Relaxed structures from a DFT study of the etch step (*Si)3Si(CH3) + H2O(g) + H2O(g) → (*Si)3Si(OH) + CH4(g) + H2O(g) (H2O replacing CH3, with a second H2O as the proton's relay) on Si(111), with one CH3 on each top Si atom

They can include metastable forms, forms that only their symmetry keeps from distorting, and reference structures, such as a clean host or a free molecule. Many lattices were held, and may come from another functional. Learned potentials proposed many of the starting structures, and made any amorphous part.

A slab (9 C, 40 H, 2 O and 54 Si atoms), relaxed in r2SCAN+rVV10 with the first 27 atoms held:
105
Lattice="11.531 0 0 -5.7655 9.9861 0 0 0 27.5" pbc="T T F"
H 1.919 1.111 6
H 5.762 1.111 6
H 9.606 1.111 6
H -0.003 4.44 6
H 3.841 4.44 6
H 7.684 4.44 6
H -1.925 7.769 6
H 1.919 7.769 6
H 5.762 7.769 6
Si 1.922 1.11 7.495
Si 5.765 1.11 7.495
Si 9.609 1.11 7.495
Si 0 4.438 7.495
Si 3.844 4.438 7.495
Si 7.687 4.438 7.495
Si -1.922 7.767 7.495
Si 1.922 7.767 7.495
Si 5.766 7.767 7.495
Si 0 0 8.28
Si 3.844 0 8.28
Si 7.687 0 8.28
Si -1.922 3.329 8.28
Si 1.922 3.329 8.28
Si 5.766 3.329 8.28
Si -3.844 6.657 8.28
Si 0 6.657 8.28
Si 3.844 6.657 8.28
Si 0 0.001 10.627
Si 3.842 0.001 10.628
Si 7.687 0.001 10.627
Si -1.922 3.329 10.628
Si 1.92 3.329 10.627
Si 5.764 3.328 10.628
Si -3.843 6.658 10.627
Si -0.002 6.659 10.626
Si 3.843 6.658 10.627
Si 0 2.218 11.414
Si 3.842 2.219 11.413
Si 7.687 2.219 11.411
Si -1.922 5.547 11.412
Si 1.921 5.549 11.407
Si 5.767 5.548 11.408
Si -3.845 8.876 11.413
Si -0.001 8.878 11.41
Si 3.844 8.877 11.41
Si 0.001 2.215 13.763
Si 3.84 2.212 13.762
Si 7.687 2.217 13.758
Si -1.924 5.544 13.76
Si 1.915 5.547 13.755
Si 5.766 5.547 13.755
Si -3.845 8.878 13.762
Si -0.004 8.875 13.758
Si 3.843 8.876 13.76
Si 5.767 1.107 14.547
Si 3.84 4.437 14.531
Si 7.686 4.435 14.549
Si -1.924 7.763 14.548
Si 1.92 7.766 14.544
Si 5.765 7.765 14.55
Si 1.921 1.107 14.564
Si 9.608 1.108 14.55
Si -0.002 4.434 14.551
C 3.857 4.477 16.437
C 1.922 1.094 16.467
C 5.76 1.108 16.452
C 9.6 1.107 16.457
C 0.01 4.435 16.456
C 7.695 4.435 16.454
C -1.924 7.764 16.454
C 1.919 7.771 16.451
C 5.762 7.766 16.46
H 6.335 0.266 16.847
H 4.737 1.037 16.831
H 8.584 0.999 16.845
H 6.197 2.03 16.846
H 10.012 2.041 16.85
H 0.631 3.623 16.846
H 8.323 3.629 16.842
H 4.489 3.685 16.846
H 0.409 5.377 16.841
H 4.248 5.45 16.754
H 8.083 5.378 16.847
H 2.523 6.949 16.843
H -1.307 6.952 16.847
H -2.937 7.635 16.845
H 0.905 7.657 16.842
H 4.743 7.676 16.845
H -1.532 8.707 16.843
H 2.327 8.707 16.839
H 2.492 0.244 16.85
H 10.203 0.285 16.851
H 0.903 1.012 16.856
H 2.37 1.996 16.891
H -0.999 4.31 16.856
H 6.69 4.292 16.86
H 2.856 4.352 16.855
H 6.352 6.933 16.853
H 6.188 8.693 16.852
H 4.894 5.094 18.641
H 4.539 1.485 19.168
O 3.883 2.181 19.269
H 4.41 2.986 19.407
O 5.343 4.643 19.366
H 5.307 5.256 20.108

A slab (9 C, 40 H, 2 O and 54 Si atoms), relaxed in r2SCAN+rVV10 with the first 27 atoms held:
105
Lattice="11.531 0 0 -5.7655 9.9861 0 0 0 27.5" pbc="T T F"
H 1.919 1.111 6
H 5.762 1.111 6
H 9.606 1.111 6
H -0.003 4.44 6
H 3.841 4.44 6
H 7.684 4.44 6
H -1.925 7.769 6
H 1.919 7.769 6
H 5.762 7.769 6
Si 1.922 1.11 7.495
Si 5.765 1.11 7.495
Si 9.609 1.11 7.495
Si 0 4.438 7.495
Si 3.844 4.438 7.495
Si 7.687 4.438 7.495
Si -1.922 7.767 7.495
Si 1.922 7.767 7.495
Si 5.766 7.767 7.495
Si 0 0 8.28
Si 3.844 0 8.28
Si 7.687 0 8.28
Si -1.922 3.329 8.28
Si 1.922 3.329 8.28
Si 5.766 3.329 8.28
Si -3.844 6.657 8.28
Si 0 6.657 8.28
Si 3.844 6.657 8.28
Si -0.001 0.003 10.627
Si 7.686 0.002 10.628
Si -1.923 3.332 10.628
Si 1.918 3.33 10.626
Si 5.768 3.328 10.625
Si -3.842 6.658 10.628
Si -0.001 6.66 10.631
Si 3.845 6.66 10.626
Si -1.922 9.98 10.625
Si -0.002 2.221 11.414
Si 3.842 2.216 11.392
Si 7.689 2.22 11.415
Si -1.922 5.549 11.419
Si 1.926 5.549 11.408
Si 5.766 5.546 11.407
Si -3.846 8.877 11.413
Si 0.001 8.879 11.421
Si 3.843 8.879 11.41
Si 3.839 2.2 13.735
Si -0.005 2.223 13.763
Si 7.688 2.226 13.764
Si -1.925 5.548 13.77
Si 5.771 5.548 13.755
Si 1.909 5.553 13.757
Si -3.844 8.876 13.762
Si 0.001 8.876 13.773
Si 3.842 8.878 13.756
Si 1.914 1.109 14.547
Si 5.765 1.116 14.547
Si 3.835 4.424 14.494
Si 5.764 7.765 14.539
Si 9.607 1.108 14.553
Si 0 4.44 14.559
Si 7.687 4.441 14.566
Si -1.923 7.768 14.56
Si 1.927 7.767 14.556
O 3.782 4.398 16.19
C 5.742 7.735 16.438
C 1.914 1.123 16.451
C 9.608 1.104 16.459
C 5.729 1.177 16.451
C 0.052 4.467 16.457
C 7.691 4.453 16.47
C 1.94 7.749 16.462
C -1.93 7.781 16.465
H 4.181 3.611 16.578
H 10.197 0.27 16.85
H 0.901 0.983 16.838
H 4.722 0.986 16.834
H 2.282 2.079 16.836
H 6.056 2.154 16.82
H 0.806 3.772 16.833
H 0.322 5.462 16.817
H 2.5 6.885 16.834
H 6.368 6.932 16.834
H 4.723 7.564 16.796
H 2.541 0.325 16.856
H 6.393 0.425 16.886
H 8.592 1.006 16.851
H 10.032 2.03 16.854
H 8.25 3.599 16.864
H -0.916 4.202 16.891
H 6.68 4.417 16.886
H 8.165 5.362 16.85
H -1.34 6.952 16.866
H -2.947 7.687 16.854
H 0.924 7.688 16.862
H -1.506 8.712 16.852
H 2.404 8.654 16.862
H 6.095 8.682 16.855
H 4.301 5.31 17.82
O 4.712 5.26 18.696
H 4.698 6.161 19.031
H 4.636 8.586 19.059
H 3.051 7.856 19.444
H 3.23 9.622 19.374
C 3.723 8.689 19.648
H 3.974 8.707 20.708

A slab (9 C, 40 H, 2 O and 54 Si atoms), relaxed in r2SCAN+rVV10 with the first 27 atoms held:
105
Lattice="11.531 0 0 -5.7655 9.9861 0 0 0 27.5" pbc="T T F"
H 1.919 1.111 6
H 5.762 1.111 6
H 9.606 1.111 6
H -0.003 4.44 6
H 3.841 4.44 6
H 7.684 4.44 6
H -1.925 7.769 6
H 1.919 7.769 6
H 5.762 7.769 6
Si 1.922 1.11 7.495
Si 5.765 1.11 7.495
Si 9.609 1.11 7.495
Si 0 4.438 7.495
Si 3.844 4.438 7.495
Si 7.687 4.438 7.495
Si -1.922 7.767 7.495
Si 1.922 7.767 7.495
Si 5.766 7.767 7.495
Si 0 0 8.28
Si 3.844 0 8.28
Si 7.687 0 8.28
Si -1.922 3.329 8.28
Si 1.922 3.329 8.28
Si 5.766 3.329 8.28
Si -3.844 6.657 8.28
Si 0 6.657 8.28
Si 3.844 6.657 8.28
Si 0 0.001 10.627
Si 3.843 0 10.627
Si 7.686 0.001 10.628
Si -1.923 3.331 10.627
Si 1.921 3.33 10.627
Si 5.765 3.329 10.627
Si -3.843 6.66 10.627
Si -0.002 6.66 10.628
Si 3.843 6.659 10.627
Si -0.001 2.22 11.41
Si 3.843 2.219 11.409
Si 7.688 2.22 11.411
Si -1.922 5.549 11.413
Si 1.921 5.55 11.409
Si 5.767 5.549 11.408
Si -3.844 8.878 11.413
Si 0 8.878 11.415
Si 3.844 8.878 11.411
Si 0 2.219 13.758
Si 3.843 2.215 13.756
Si 7.686 2.22 13.759
Si -1.923 5.554 13.761
Si 1.915 5.554 13.757
Si 5.77 5.553 13.756
Si -3.84 8.878 13.762
Si -0.003 8.88 13.765
Si 3.842 8.878 13.76
Si 9.609 1.111 14.549
Si -0.003 4.438 14.548
Si 3.842 4.442 14.521
Si 7.69 4.439 14.547
Si 5.766 7.771 14.548
Si 1.921 1.111 14.551
Si 5.767 1.112 14.556
Si -1.921 7.77 14.563
Si 1.92 7.771 14.554
C 3.861 4.416 16.433
C 1.915 1.117 16.454
C 5.771 1.114 16.458
C 9.61 1.112 16.455
C 0.003 4.442 16.454
C 7.692 4.439 16.455
C -1.93 7.761 16.465
C 1.921 7.768 16.46
C 5.763 7.764 16.455
H 10.213 0.289 16.846
H 0.903 0.965 16.84
H 8.596 1.002 16.847
H 10.024 2.046 16.845
H 2.275 2.075 16.84
H 6.174 2.054 16.848
H 0.599 3.614 16.847
H 4.497 3.587 16.759
H 8.292 3.612 16.844
H -1.011 4.34 16.849
H 2.848 4.271 16.822
H 6.677 4.332 16.847
H 4.26 5.348 16.844
H 0.421 5.375 16.843
H 8.109 5.371 16.845
H 6.36 6.934 16.843
H -2.947 7.621 16.843
H 4.747 7.662 16.844
H 2.558 0.338 16.869
H 6.386 0.301 16.853
H 4.766 0.978 16.865
H -1.315 6.945 16.853
H 2.512 6.935 16.85
H 0.906 7.676 16.854
H -1.553 8.695 16.889
H 2.348 8.694 16.852
H 6.185 8.692 16.85
H 3.794 3.384 18.604
O 3.946 0.061 19.129
H 3.864 1.024 19.243
O 3.823 2.89 19.434
H -2.553 9.681 19.63
H 4.616 3.205 19.879

A slab (9 C, 40 H, 2 O and 54 Si atoms), relaxed in r2SCAN+rVV10 with the first 27 atoms held:
105
Lattice="11.531 0 0 -5.7655 9.9861 0 0 0 27.5" pbc="T T F"
H 1.919 1.111 6
H 5.762 1.111 6
H 9.606 1.111 6
H -0.003 4.44 6
H 3.841 4.44 6
H 7.684 4.44 6
H -1.925 7.769 6
H 1.919 7.769 6
H 5.762 7.769 6
Si 1.922 1.11 7.495
Si 5.765 1.11 7.495
Si 9.609 1.11 7.495
Si 0 4.438 7.495
Si 3.844 4.438 7.495
Si 7.687 4.438 7.495
Si -1.922 7.767 7.495
Si 1.922 7.767 7.495
Si 5.766 7.767 7.495
Si 0 0 8.28
Si 3.844 0 8.28
Si 7.687 0 8.28
Si -1.922 3.329 8.28
Si 1.922 3.329 8.28
Si 5.766 3.329 8.28
Si -3.844 6.657 8.28
Si 0 6.657 8.28
Si 3.844 6.657 8.28
Si -0.001 -0.001 10.627
Si 7.688 -0.001 10.628
Si -1.922 3.328 10.628
Si 1.922 3.328 10.628
Si 5.766 3.328 10.627
Si -3.842 6.657 10.627
Si 0 6.657 10.628
Si 3.844 6.657 10.627
Si -1.921 9.984 10.627
Si 0.001 2.218 11.411
Si 3.845 2.216 11.409
Si 7.687 2.218 11.412
Si -1.921 5.547 11.412
Si 1.923 5.548 11.412
Si 5.768 5.547 11.407
Si -3.844 8.876 11.412
Si 0.001 8.876 11.414
Si 3.844 8.875 11.413
Si 0 2.215 13.759
Si 3.844 2.214 13.756
Si 7.688 2.214 13.761
Si -1.92 5.544 13.76
Si 1.917 5.549 13.76
Si 5.771 5.548 13.754
Si -3.843 8.873 13.76
Si 0.003 8.872 13.763
Si 3.841 8.87 13.762
Si 1.922 1.105 14.55
Si 9.611 1.103 14.55
Si 3.845 4.438 14.526
Si 7.69 4.434 14.547
Si -1.921 7.763 14.549
Si 5.766 1.105 14.551
Si 0.001 4.432 14.552
Si 1.923 7.762 14.564
Si 5.766 7.764 14.55
C 3.869 4.409 16.432
C 1.92 1.101 16.454
C 5.769 1.107 16.46
C 9.611 1.107 16.455
C 0.009 4.437 16.458
C 7.695 4.435 16.455
C -1.919 7.762 16.455
C 1.918 7.767 16.467
C 5.763 7.753 16.455
H 2.544 0.295 16.849
H 10.212 0.284 16.85
H 0.908 0.96 16.842
H 8.597 0.997 16.847
H 6.198 2.036 16.849
H 10.024 2.041 16.844
H 4.512 3.581 16.751
H 8.297 3.61 16.844
H 2.862 4.263 16.834
H 6.681 4.33 16.849
H 0.456 5.356 16.846
H 8.11 5.368 16.843
H -1.306 6.945 16.844
H 6.377 6.936 16.842
H -2.932 7.643 16.847
H 4.749 7.625 16.845
H -1.516 8.7 16.846
H 6.361 0.276 16.852
H 4.753 1.011 16.854
H 2.298 2.042 16.857
H 0.59 3.599 16.852
H -1.008 4.356 16.853
H 4.262 5.338 16.852
H 2.482 6.931 16.887
H 0.899 7.692 16.855
H 2.354 8.692 16.855
H 6.161 8.689 16.855
H 3.848 3.339 18.594
O 1.9 5.532 19.27
O 3.345 3.082 19.377
H 2.293 4.659 19.442
H 0.954 5.398 19.376
H 4.004 2.947 20.065

A slab (9 C, 40 H, 2 O and 54 Si atoms), relaxed in r2SCAN+rVV10 with the first 27 atoms held:
105
Lattice="11.531 0 0 -5.7655 9.9861 0 0 0 27.5" pbc="T T F"
H 1.919 1.111 6
H 5.762 1.111 6
H 9.606 1.111 6
H -0.003 4.44 6
H 3.841 4.44 6
H 7.684 4.44 6
H -1.925 7.769 6
H 1.919 7.769 6
H 5.762 7.769 6
Si 1.922 1.11 7.495
Si 5.765 1.11 7.495
Si 9.609 1.11 7.495
Si 0 4.438 7.495
Si 3.844 4.438 7.495
Si 7.687 4.438 7.495
Si -1.922 7.767 7.495
Si 1.922 7.767 7.495
Si 5.766 7.767 7.495
Si 0 0 8.28
Si 3.844 0 8.28
Si 7.687 0 8.28
Si -1.922 3.329 8.28
Si 1.922 3.329 8.28
Si 5.766 3.329 8.28
Si -3.844 6.657 8.28
Si 0 6.657 8.28
Si 3.844 6.657 8.28
Si 0 0 10.626
Si 3.844 0 10.627
Si -1.921 3.328 10.628
Si 1.923 3.328 10.628
Si 5.764 3.328 10.627
Si -3.844 6.658 10.628
Si 0.001 6.657 10.628
Si 3.842 6.658 10.627
Si 1.922 9.985 10.627
Si 0.001 2.218 11.413
Si 3.844 2.218 11.415
Si 7.687 2.218 11.408
Si -1.921 5.547 11.41
Si 1.923 5.546 11.413
Si 5.765 5.548 11.408
Si -3.843 8.877 11.411
Si 0 8.876 11.411
Si 3.845 8.876 11.411
Si 0.005 2.215 13.762
Si 3.844 2.215 13.764
Si 7.688 2.21 13.755
Si -1.913 5.547 13.759
Si 1.927 5.543 13.762
Si 5.762 5.547 13.755
Si -3.842 8.878 13.759
Si 0.004 8.874 13.759
Si 3.844 8.874 13.76
Si 9.613 1.107 14.55
Si 7.691 4.435 14.524
Si -1.92 7.766 14.546
Si 1.925 7.761 14.55
Si 5.769 7.765 14.546
Si 1.925 1.108 14.561
Si 5.767 1.104 14.551
Si 0.006 4.432 14.553
Si 3.847 4.432 14.557
C 7.661 4.428 16.438
C 1.922 1.097 16.465
C 5.773 1.1 16.455
C 9.607 1.11 16.456
C 0.004 4.431 16.458
C 3.855 4.434 16.46
C -1.916 7.769 16.453
C 1.928 7.761 16.455
C 5.768 7.766 16.453
H 2.498 0.249 16.847
H 6.36 0.264 16.844
H 8.592 0.998 16.847
H 6.207 2.023 16.847
H 10.019 2.045 16.847
H 8.241 3.585 16.826
H -1.01 4.31 16.849
H 6.62 4.336 16.765
H 8.076 5.353 16.846
H 2.528 6.935 16.846
H 6.377 6.948 16.846
H -1.294 6.961 16.846
H -2.928 7.638 16.846
H 4.754 7.647 16.844
H 0.914 7.655 16.849
H -1.526 8.715 16.838
H 2.343 8.694 16.847
H 6.172 8.704 16.842
H 10.211 0.29 16.852
H 0.903 1.01 16.852
H 4.76 1.026 16.859
H 2.366 2.002 16.885
H 0.616 3.616 16.852
H 4.441 3.601 16.858
H 2.845 4.328 16.865
H 0.405 5.369 16.851
H 4.276 5.364 16.85
H 6.955 3.699 18.617
O 3.859 2.282 19.171
H 4.782 2.583 19.225
O 6.544 3.276 19.382
H 3.879 1.387 19.522
H 6.594 3.932 20.084

A slab (8 C, 34 H, 1 O and 54 Si atoms), relaxed in r2SCAN+rVV10 with the first 27 atoms held:
97
Lattice="11.531 0 0 -5.7655 9.9861 0 0 0 27.5" pbc="T T F"
H 1.919 1.111 6
H 5.762 1.111 6
H 9.606 1.111 6
H -0.003 4.44 6
H 3.841 4.44 6
H 7.684 4.44 6
H -1.925 7.769 6
H 1.919 7.769 6
H 5.762 7.769 6
Si 1.922 1.11 7.495
Si 5.765 1.11 7.495
Si 9.609 1.11 7.495
Si 0 4.438 7.495
Si 3.844 4.438 7.495
Si 7.687 4.438 7.495
Si -1.922 7.767 7.495
Si 1.922 7.767 7.495
Si 5.766 7.767 7.495
Si 0 0 8.28
Si 3.844 0 8.28
Si 7.687 0 8.28
Si -1.922 3.329 8.28
Si 1.922 3.329 8.28
Si 5.766 3.329 8.28
Si -3.844 6.657 8.28
Si 0 6.657 8.28
Si 3.844 6.657 8.28
Si 0.001 0.001 10.627
Si 7.685 0 10.628
Si -1.922 3.329 10.628
Si 1.92 3.329 10.626
Si 5.768 3.327 10.625
Si -3.839 6.658 10.628
Si -0.001 6.658 10.629
Si 3.845 6.66 10.624
Si -1.923 9.984 10.628
Si 0 2.219 11.413
Si 3.844 2.22 11.404
Si 7.689 2.218 11.414
Si -1.92 5.545 11.419
Si 1.926 5.548 11.404
Si 5.767 5.547 11.399
Si -3.845 8.877 11.417
Si 0 8.876 11.417
Si 3.844 8.878 11.408
Si 5.777 5.548 13.745
Si 0.004 2.217 13.761
Si 3.847 2.2 13.75
Si 7.687 2.216 13.763
Si -1.918 5.543 13.771
Si 1.924 5.544 13.751
Si -3.843 8.877 13.769
Si 0 8.874 13.767
Si 3.842 8.875 13.756
Si 9.612 1.107 14.548
Si 3.856 4.421 14.511
Si 1.923 7.761 14.545
Si 5.763 7.762 14.541
Si 1.923 1.111 14.558
Si 5.767 1.106 14.556
Si 0.011 4.436 14.551
Si 7.69 4.434 14.551
Si -1.922 7.763 14.558
O 3.88 4.319 16.194
C 0.085 4.458 16.449
C 5.733 7.716 16.447
C 1.939 1.145 16.462
C 5.727 1.14 16.454
C 9.615 1.105 16.453
C 7.668 4.433 16.455
C -1.935 7.765 16.464
C 1.918 7.761 16.454
H 4.093 5.14 16.648
H 10.223 0.285 16.845
H 4.728 0.896 16.821
H 8.601 0.991 16.847
H 10.023 2.04 16.845
H 2.408 2.067 16.82
H 5.972 2.138 16.825
H 0.869 3.787 16.807
H 6.648 4.294 16.826
H 0.323 5.462 16.809
H 6.367 6.912 16.83
H 4.715 7.552 16.816
H -2.955 7.678 16.846
H 0.897 7.719 16.84
H 2.389 8.664 16.85
H 2.503 0.3 16.865
H 6.432 0.423 16.884
H 0.924 1.096 16.866
H 8.283 3.62 16.852
H -0.866 4.157 16.897
H 8.056 5.373 16.855
H -1.356 6.929 16.863
H 2.455 6.895 16.853
H -1.507 8.69 16.859
H 6.089 8.656 16.876

A slab (8 C, 34 H, 1 O and 54 Si atoms), relaxed in r2SCAN+rVV10 with the first 27 atoms held:
97
Lattice="11.531 0 0 -5.7655 9.9861 0 0 0 27.5" pbc="T T F"
H 1.919 1.111 6
H 5.762 1.111 6
H 9.606 1.111 6
H -0.003 4.44 6
H 3.841 4.44 6
H 7.684 4.44 6
H -1.925 7.769 6
H 1.919 7.769 6
H 5.762 7.769 6
Si 1.922 1.11 7.495
Si 5.765 1.11 7.495
Si 9.609 1.11 7.495
Si 0 4.438 7.495
Si 3.844 4.438 7.495
Si 7.687 4.438 7.495
Si -1.922 7.767 7.495
Si 1.922 7.767 7.495
Si 5.766 7.767 7.495
Si 0 0 8.28
Si 3.844 0 8.28
Si 7.687 0 8.28
Si -1.922 3.329 8.28
Si 1.922 3.329 8.28
Si 5.766 3.329 8.28
Si -3.844 6.657 8.28
Si 0 6.657 8.28
Si 3.844 6.657 8.28
Si 0.001 0 10.627
Si 7.688 -0.001 10.628
Si -1.921 3.331 10.628
Si 1.92 3.328 10.625
Si 5.769 3.327 10.624
Si -3.842 6.657 10.628
Si -0.001 6.659 10.629
Si 3.846 6.658 10.626
Si -1.922 9.982 10.627
Si -0.001 2.219 11.412
Si 3.845 2.218 11.397
Si 7.69 2.218 11.411
Si -1.921 5.548 11.417
Si 1.925 5.548 11.404
Si 5.766 5.544 11.406
Si -3.844 8.875 11.416
Si 0.002 8.878 11.419
Si 3.846 8.876 11.412
Si 3.841 2.209 13.742
Si -0.002 2.219 13.761
Si 7.69 2.219 13.759
Si -1.923 5.547 13.767
Si 5.766 5.547 13.754
Si 1.907 5.553 13.751
Si -3.846 8.875 13.767
Si 0.002 8.874 13.771
Si 3.844 8.871 13.76
Si 1.92 1.11 14.547
Si 5.764 1.114 14.543
Si 9.611 1.104 14.548
Si 3.827 4.436 14.51
Si -0.001 4.436 14.554
Si 7.686 4.438 14.55
Si -1.922 7.768 14.557
Si 1.927 7.764 14.558
Si 5.765 7.759 14.551
O 3.733 4.465 16.194
C 5.738 1.17 16.448
C 1.929 1.136 16.451
C 9.611 1.106 16.453
C 7.685 4.446 16.459
C 0.05 4.462 16.452
C 1.95 7.739 16.461
C 5.76 7.705 16.45
C -1.917 7.781 16.464
H 4.322 3.848 16.639
H 10.208 0.279 16.846
H 0.919 1.007 16.848
H 4.726 1.015 16.832
H 8.596 1.001 16.845
H 10.028 2.037 16.844
H 2.314 2.092 16.818
H 6.098 2.136 16.814
H 0.797 3.758 16.825
H 8.157 5.354 16.843
H 0.332 5.454 16.813
H 2.526 6.882 16.822
H 6.479 6.967 16.813
H 4.776 7.412 16.823
H -1.485 8.711 16.844
H 2.553 0.335 16.855
H 6.38 0.396 16.879
H 8.235 3.589 16.857
H -0.921 4.206 16.885
H 6.666 4.412 16.855
H -1.327 6.951 16.86
H -2.931 7.695 16.86
H 0.937 7.662 16.865
H 2.402 8.651 16.86
H 6.024 8.674 16.883
